Relaxed structures: Fm-3m Co2MnGe(100) on Pm-3m BaZrO3(100)

1 cell of Co2MnGe(100) on 1 of BaZrO3(100), with [01-1] along [010]; the film is strained by +4.6% and +4.6% in the plane and −5.1% along its normal. The learned potential PET-MAD placed the film on the substrate, for up to three pairs of terminations. DFT then relaxed up to 6 Å on each side of the interface, with the rest of the substrate held and the rest of the film rigid, and the same atoms of each slab alone.

The interface (5 Ba, 10 Co, 5 Ge, 5 Mn, 15 O and 5 Zr atoms), relaxed in r2SCAN+rVV10:
45
Lattice="4.1947 0 0 0 4.1947 0 0 0 46.08" pbc="T T F"
O 2.089 2.092 6.639
Ba 0.007 0.002 6.789
Zr 2.098 2.097 8.68
O 4.193 2.091 8.706
O 2.095 4.192 8.706
O 2.097 2.096 10.831
Ba 0 4.194 10.854
O 2.097 0 12.921
O 0 2.097 12.921
Zr 2.097 2.097 12.921
Ba 0 0 15.018
O 2.097 2.097 15.018
O 2.097 0 17.115
O 0 2.097 17.115
Zr 2.097 2.097 17.115
Ba 0 0 19.213
O 2.097 2.097 19.213
O 2.098 0 21.306
O 0 2.098 21.306
Zr 2.098 2.098 21.306
Ba 4.194 0 23.397
O 2.098 2.099 23.398
O 2.098 0.001 25.407
O 0.001 2.099 25.407
Zr 2.098 2.099 25.489
Co 2.098 0.002 27.339
Co 0.001 2.1 27.339
Ge 0.001 0.002 28.734
Mn 2.098 2.099 28.676
Co 2.098 0.002 30.022
Co 0.001 2.1 30.022
Mn 0.001 0.002 31.402
Ge 2.098 2.1 31.401
Co 2.098 0.002 32.757
Co 0.001 2.1 32.757
Ge 0.001 0.002 34.102
Mn 2.098 2.1 34.102
Co 2.098 0.002 35.447
Co 0.001 2.1 35.447
Mn 0.001 0.002 36.792
Ge 2.098 2.1 36.792
Co 2.098 0.002 38.137
Co 0.001 2.1 38.137
Ge 0.001 0.002 39.482
Mn 2.098 2.1 39.482

The strained slab of Fm-3m Co2MnGe(100) alone (10 Co, 5 Ge and 5 Mn atoms), relaxed in r2SCAN+rVV10:
20
Lattice="4.1947 0 0 0 4.1947 0 0 0 25.6" pbc="T T F"
Co 2.098 0.003 6.587
Co 0.002 2.101 6.587
Ge 0.001 0.004 8.038
Mn 2.098 2.101 8.066
Co 2.098 0.003 9.407
Co 0.001 2.101 9.407
Mn 0.001 0.003 10.758
Ge 2.098 2.101 10.769
Co 2.098 0.003 12.127
Co 0.001 2.101 12.127
Ge 0.001 0.003 13.473
Mn 2.098 2.101 13.473
Co 2.098 0.003 14.818
Co 0.001 2.101 14.818
Mn 0.001 0.003 16.162
Ge 2.098 2.101 16.162
Co 2.098 0.003 17.507
Co 0.001 2.101 17.507
Ge 0.001 0.003 18.852
Mn 2.098 2.101 18.852

The interface (5 Ba, 10 Co, 5 Ge, 5 Mn, 15 O and 5 Zr atoms), relaxed in r2SCAN+rVV10:
45
Lattice="4.1947 0 0 0 4.1947 0 0 0 48" pbc="T T F"
O 2.089 2.092 7.434
Ba 0.007 0.002 7.584
Zr 2.098 2.097 9.476
O 4.193 2.091 9.502
O 2.095 4.192 9.502
O 2.097 2.096 11.626
Ba 0 4.194 11.649
O 2.097 0 13.716
O 0 2.097 13.716
Zr 2.097 2.097 13.716
Ba 0 0 15.813
O 2.097 2.097 15.813
O 2.097 0 17.911
O 0 2.097 17.911
Zr 2.097 2.097 17.911
Ba 0 0 20.008
O 2.097 2.097 20.008
O 2.096 0 22.118
Zr 2.097 2.097 22.096
O 4.194 2.097 22.073
Ba 4.194 0.001 24.206
O 2.096 2.097 24.201
O 4.194 2.098 25.982
Zr 2.094 2.098 26.241
O 2.095 0 26.422
Mn 2.096 0.001 28.505
Ge 4.186 2.098 28.786
Co 4.184 0 29.933
Co 2.089 2.098 29.893
Ge 2.085 0.001 31.331
Mn 4.186 2.098 31.375
Co 4.18 0.001 32.692
Co 2.086 2.098 32.684
Mn 2.085 0 34.055
Ge 4.182 2.098 34.055
Co 4.182 0 35.4
Co 2.085 2.098 35.4
Ge 2.085 0 36.745
Mn 4.182 2.098 36.745
Co 4.182 0 38.09
Co 2.085 2.098 38.09
Mn 2.085 0 39.435
Ge 4.182 2.098 39.435
Co 4.182 0 40.78
Co 2.085 2.098 40.78

The strained slab of Fm-3m Co2MnGe(100) alone (10 Co, 5 Ge and 5 Mn atoms), relaxed in r2SCAN+rVV10:
20
Lattice="4.1947 0 0 0 4.1947 0 0 0 25.6" pbc="T T F"
Mn 2.095 0 6.619
Ge 4.192 2.098 6.776
Co 4.192 0.001 8.001
Co 2.095 2.097 8.001
Ge 2.095 0 9.422
Mn 4.192 2.098 9.418
Co 4.192 0 10.763
Co 2.095 2.098 10.763
Mn 2.095 0 12.127
Ge 4.192 2.098 12.127
Co 4.192 0 13.473
Co 2.095 2.098 13.473
Ge 2.095 0 14.818
Mn 4.192 2.098 14.818
Co 4.192 0 16.162
Co 2.095 2.098 16.162
Mn 2.095 0 17.507
Ge 4.192 2.098 17.507
Co 4.192 0 18.852
Co 2.095 2.098 18.852
